Relaxed structures from a DFT study of the gas-phase ligand exchange Ir(acac)(cod) + BH3 → IrH(cod) + BH2OC(CH3)(CHC(CH3)(O)); acac: acetylacetonate, cod: 1,5-cyclooctadiene

They can include metastable forms and fragments. Learned potentials proposed many of the starting structures.

The products' complex (1 B, 13 C, 22 H, 1 Ir and 2 O atoms, singlet), relaxed in ωB97X-D3(BJ):
39
pbc="F F F"
Ir 0.138 0.008 -0.534
C -2.812 -1.363 -2.592
H -3.534 -0.829 -1.962
H -3.258 -2.31 -2.935
H -2.57 -0.765 -3.481
C -1.556 -1.682 -1.844
O -0.586 -2.175 -2.565
C -1.441 -1.546 -0.451
H -2.322 -1.227 0.108
C -0.203 -1.961 0.224
C -0.241 -2.395 1.663
H 0.779 -2.424 2.07
H -0.657 -3.415 1.73
H -0.853 -1.724 2.281
O 0.607 -2.822 -0.539
C -0.906 1.745 0.213
H -1.934 1.767 -0.162
C -0.631 0.864 1.289
H -1.479 0.264 1.633
C 0.437 1.131 2.348
H 0.555 2.217 2.479
H 0.071 0.756 3.316
C 1.778 0.463 2.008
H 1.823 -0.525 2.488
H 2.625 1.043 2.421
C 1.957 0.262 0.513
H 2.686 -0.513 0.25
C 1.776 1.327 -0.441
H 2.376 1.257 -1.353
C 1.416 2.756 -0.03
H 1.912 3.461 -0.714
H 1.832 2.97 0.967
C -0.101 3.004 -0.06
H -0.387 3.367 -1.058
H -0.39 3.793 0.66
B 0.718 -2.228 -1.824
H -0.287 0.848 -1.886
H 1.037 -0.841 -1.701
H 1.629 -2.558 -2.529

An intermediate (1 B, 13 C, 22 H, 1 Ir and 2 O atoms, singlet), relaxed in ωB97X-D3(BJ):
39
pbc="F F F"
Ir 0.413 0.219 0.022
C -3.245 -1.95 -3.332
H -2.682 -2.691 -3.919
H -3.479 -1.114 -4.008
H -4.176 -2.4 -2.967
C -2.359 -1.439 -2.219
O -1.278 -0.924 -2.705
C -2.809 -1.595 -0.915
H -3.782 -2.087 -0.878
C -2.323 -1.308 0.404
C -3.239 -1.772 1.521
H -3.386 -2.861 1.459
H -4.228 -1.299 1.418
H -2.802 -1.511 2.493
O -1.276 -0.745 0.789
C 1.241 0.047 1.929
H 0.791 -0.794 2.471
C 0.43 1.237 1.828
H -0.559 1.18 2.3
C 0.988 2.646 1.739
H 0.146 3.32 1.514
H 1.402 2.978 2.71
C 2.038 2.763 0.624
H 3.055 2.633 1.024
H 2.015 3.774 0.188
C 1.801 1.741 -0.485
H 1.517 2.161 -1.456
C 2.436 0.476 -0.52
H 2.606 0.046 -1.513
C 3.357 -0.064 0.56
H 3.502 -1.136 0.353
H 4.354 0.406 0.477
C 2.768 0.099 1.97
H 3.15 -0.702 2.623
H 3.102 1.042 2.432
B -0.108 -0.233 -2.112
H 0.622 0.105 -3.011
H 0.522 -1.059 -1.336
H -0.522 0.814 -1.473

The reactants' complex (1 B, 13 C, 22 H, 1 Ir and 2 O atoms, singlet), relaxed in ωB97X-D3(BJ):
39
pbc="F F F"
Ir 0.253 -0.126 0.208
C -4.04 0.351 0.618
H -4.068 0.192 1.703
H -4.356 1.379 0.378
H -4.738 -0.335 0.114
C -2.651 0.143 0.089
O -1.76 -0.213 0.878
C -2.393 0.439 -1.33
H -3.323 0.689 -1.854
C -1.591 -0.539 -2.1
C -2.073 -0.92 -3.471
H -1.334 -1.555 -3.975
H -3.036 -1.449 -3.394
H -2.245 -0.002 -4.055
O -0.525 -0.995 -1.677
C 0.782 -0.99 1.997
H -0.11 -1.373 2.511
C 0.964 0.448 2.051
H 0.215 1.003 2.631
C 2.349 1.1 2.016
H 2.338 2.02 2.621
H 3.088 0.439 2.496
C 2.767 1.442 0.574
H 3.867 1.442 0.461
H 2.431 2.464 0.336
C 2.126 0.516 -0.447
H 2.039 0.938 -1.456
C 2.118 -0.904 -0.342
H 1.975 -1.458 -1.278
C 2.863 -1.656 0.758
H 3.715 -1.051 1.105
H 3.298 -2.576 0.337
C 1.917 -1.995 1.917
H 1.469 -2.986 1.743
H 2.461 -2.061 2.878
B -1.394 1.83 -1.288
H -1.1 2.142 -2.425
H -1.951 2.706 -0.659
H -0.346 1.501 -0.669
